Relaxed surfaces of ErNiP (P63/mmc)

Miller indices refer to the conventional cell with roughly a = 3.9 Å, c = 15.2 Å. A slab's termination, or an adsorbate's site, needn't be the most stable one. Unless it was free, the lattice is the bulk crystal's, which may come from another functional.

A (11-28) slab (32 Er, 32 Ni and 32 P atoms), relaxed in r2SCAN:
96
Lattice="6.6757 0 0 0 21.6577 0 0 0 24.851" pbc="T T F"
P 4.475 4.126 7.727
P 2.22 9.501 7.664
P 2.201 14.955 7.727
P 4.456 20.329 7.664
Er 3.439 1.279 7.842
Er 3.237 12.108 7.842
Ni 2.343 3.89 7.874
Er 3.417 6.716 7.862
Ni 4.333 14.719 7.874
Er 3.259 17.545 7.862
Ni 4.356 9.381 7.984
Ni 2.319 20.21 7.984
Ni 5.529 2.588 8.946
Ni 1.147 13.417 8.946
P 1.045 2.579 9.004
Ni 1.191 7.987 8.951
P 5.672 7.978 9.003
Er 0.041 10.676 9.041
P 5.631 13.408 9.004
P 1.004 18.807 9.003
Ni 5.485 18.816 8.951
Er 6.634 21.505 9.041
Er 0.009 5.266 9.069
Er 6.667 16.095 9.069
Ni 2.215 1.197 10.29
Ni 4.461 12.026 10.29
P 4.46 1.296 10.447
Er 3.328 3.952 10.415
P 2.246 6.634 10.389
Ni 4.482 6.722 10.429
Er 3.343 9.376 10.412
P 2.216 12.125 10.447
Er 3.348 14.78 10.415
P 4.43 17.463 10.389
Ni 2.193 17.551 10.429
Er 3.332 20.205 10.412
Er 0.012 2.597 11.75
P 5.571 5.274 11.732
Er 0.037 8.01 11.737
Ni 1.11 10.689 11.702
Er 6.664 13.426 11.75
P 1.105 16.103 11.732
Er 6.639 18.838 11.737
Ni 5.566 21.518 11.702
Ni 1.127 5.339 11.783
P 5.564 10.741 11.758
Ni 5.549 16.168 11.783
P 1.112 21.57 11.758
Er 3.326 1.228 13.101
P 2.226 3.912 13.093
Ni 4.448 3.964 13.15
Er 3.375 6.644 13.114
Ni 4.464 9.314 13.068
P 2.233 9.38 13.119
Er 3.35 12.056 13.101
P 4.45 14.741 13.093
Ni 2.228 14.793 13.15
Er 3.301 17.473 13.114
Ni 2.211 20.143 13.068
P 4.443 20.208 13.119
P 5.554 2.528 14.404
Er 0.006 5.277 14.439
Ni 1.145 7.931 14.422
Er 6.666 10.702 14.436
P 1.122 13.357 14.404
Er 6.67 16.106 14.439
Ni 5.531 18.76 14.422
Er 0.01 21.531 14.436
P 5.584 8.019 14.462
P 1.092 18.848 14.462
Ni 1.123 2.627 14.561
Ni 5.553 13.456 14.561
P 2.293 1.245 15.847
Er 3.379 3.977 15.81
P 2.334 6.675 15.848
Er 3.347 9.387 15.782
P 4.383 12.074 15.847
Er 3.296 14.806 15.81
P 4.342 17.504 15.848
Er 3.329 20.216 15.782
Ni 4.485 1.236 15.905
Ni 4.529 6.666 15.9
Ni 2.191 12.065 15.905
Ni 2.147 17.495 15.9
Ni 1.019 5.272 16.867
Ni 5.657 16.101 16.867
Er 6.575 2.546 17.009
Er 0.079 7.937 16.989
Ni 5.681 10.763 16.977
Er 0.101 13.375 17.009
Er 6.597 18.766 16.989
Ni 0.995 21.592 16.977
P 1.137 10.527 17.124
P 5.538 21.356 17.124
P 5.558 5.153 17.187
P 1.118 15.982 17.187

A (0001) slab (8 Er, 8 Ni and 8 P atoms), relaxed in r2SCAN:
24
Lattice="3.8542 0 0 0 6.6757 0 0 0 30.4911" pbc="T T F"
Er 0 0.102 7.977
Ni 1.927 1.111 9.477
Ni 0 4.465 9.485
P 1.927 5.522 9.497
P 0 2.257 9.666
Er 1.927 3.336 11.42
Er 0 6.643 11.462
P 1.927 1.097 13.303
P 0 4.437 13.326
Ni 0 2.21 13.39
Ni 1.927 5.549 13.382
Er 1.927 3.325 15.242
Er 0 6.663 15.249
Ni 0 2.211 17.109
Ni 1.927 5.548 17.101
P 1.927 1.099 17.165
P 0 4.435 17.188
Er 1.927 3.305 19.029
Er 0 6.674 19.071
P 1.927 5.595 20.825
Ni 1.927 1.127 21.006
P 0 2.184 20.994
Ni 0 4.449 21.014
Er 1.927 3.439 22.514

A (10-13) slab (16 Er, 16 Ni and 16 P atoms), relaxed in r2SCAN with the first 18 atoms held:
48
Lattice="3.8542 0 0 1.9271 18.2112 0 0 0 25.9672" pbc="T T F"
Ni 3.854 15.574 11.2
Er 1.927 17.717 11.278
P 1.927 1.739 11.417
P 1.927 10.539 11.881
Er 3.854 12.705 11.975
P 1.927 14.872 12.07
P 3.854 5.46 12.534
Er 1.927 7.694 12.672
Ni 3.854 9.837 12.751
Ni 1.927 0.425 13.216
Er 3.854 2.682 13.369
Ni 1.927 4.939 13.523
Ni 1.927 13.738 13.988
Er 3.854 15.882 14.066
P 1.927 18.115 14.204
P 3.854 8.703 14.669
Er 1.927 10.87 14.763
P 3.854 13.037 14.858
Ni 1.927 4.104 7.816
Er 3.854 6.321 7.972
Ni 1.927 8.394 8.023
P 3.854 3.488 8.512
Er 1.927 1.278 8.622
Ni 1.927 17.346 8.657
P 3.854 12.439 9.19
P 3.854 16.616 9.191
Er 1.927 14.435 9.258
P 1.927 7.275 9.841
Er 3.854 9.603 9.857
Ni 1.927 11.659 9.918
Ni 3.854 2.253 10.378
Er 1.927 4.501 10.577
Ni 3.854 6.79 10.743
P 1.927 3.616 15.257
Er 3.854 5.843 15.466
Ni 1.927 7.982 15.588
Ni 1.927 16.809 16.044
Ni 3.854 3.097 16.229
Er 1.927 0.768 16.344
Ni 3.854 11.894 16.784
Er 1.927 14.027 16.806
P 3.854 16.115 16.86
Er 3.854 9.135 17.483
P 1.927 6.899 17.55
P 1.927 11.167 17.552
P 3.854 1.948 18.111
Er 1.927 3.902 18.118
Ni 3.854 6.221 18.128
